Relaxed structures: C2/m Ni3Sn4(001) on P4/mmm MnPt(001)

2 cells of Ni3Sn4(001) on 3 of MnPt(001), with [010] along [110]; the film is strained by −1.1% and −1.2% in the plane and +1.2% along its normal. The learned potential PET-MAD placed the film on the substrate, for up to three pairs of terminations. DFT then relaxed up to 6 Å on each side of the interface, with the rest of the substrate held and the rest of the film rigid, and the same atoms of each slab alone.

The strained slab of C2/m Ni3Sn4(001) alone (18 Ni and 24 Sn atoms), relaxed in r2SCAN+rVV10:
42
Lattice="3.9959 0 0 0 11.9878 0 0 0 26.88" pbc="T T F"
Sn 0 1.598 6.806
Sn 1.998 7.592 6.806
Ni 0 5.976 6.928
Ni 1.998 11.97 6.928
Sn 1.998 4.372 7.312
Sn 0 10.367 7.312
Ni 1.998 2.081 8.374
Ni 0 8.075 8.373
Sn 0 5.739 9.378
Sn 1.998 11.732 9.378
Sn 0 2.52 9.909
Sn 1.998 8.514 9.909
Ni 1.998 4.193 10.056
Ni 0 10.187 10.056
Ni 0.001 4.56 11.732
Ni 1.999 10.554 11.732
Sn 0.001 0.29 11.845
Sn 1.999 6.284 11.845
Sn 1.999 3.047 12.486
Sn 0.001 9.041 12.486
Ni 1.999 0.749 13.438
Ni 0.001 6.743 13.438
Sn 0.001 4.449 14.39
Sn 1.998 10.443 14.39
Sn 0.001 1.215 15.028
Sn 1.999 7.209 15.028
Ni 1.998 2.936 15.143
Ni 0 8.93 15.143
Ni 0 3.295 16.796
Ni 1.998 9.289 16.796
Sn 1.997 4.975 16.956
Sn 3.995 10.969 16.956
Sn 1.998 1.754 17.492
Sn 3.995 7.747 17.492
Ni 3.995 5.399 18.51
Ni 1.997 11.393 18.51
Sn 3.993 3.124 19.584
Sn 1.995 9.118 19.584
Ni 1.995 1.54 19.95
Ni 3.993 7.534 19.95
Sn 1.996 5.931 20.071
Sn 3.994 11.925 20.071
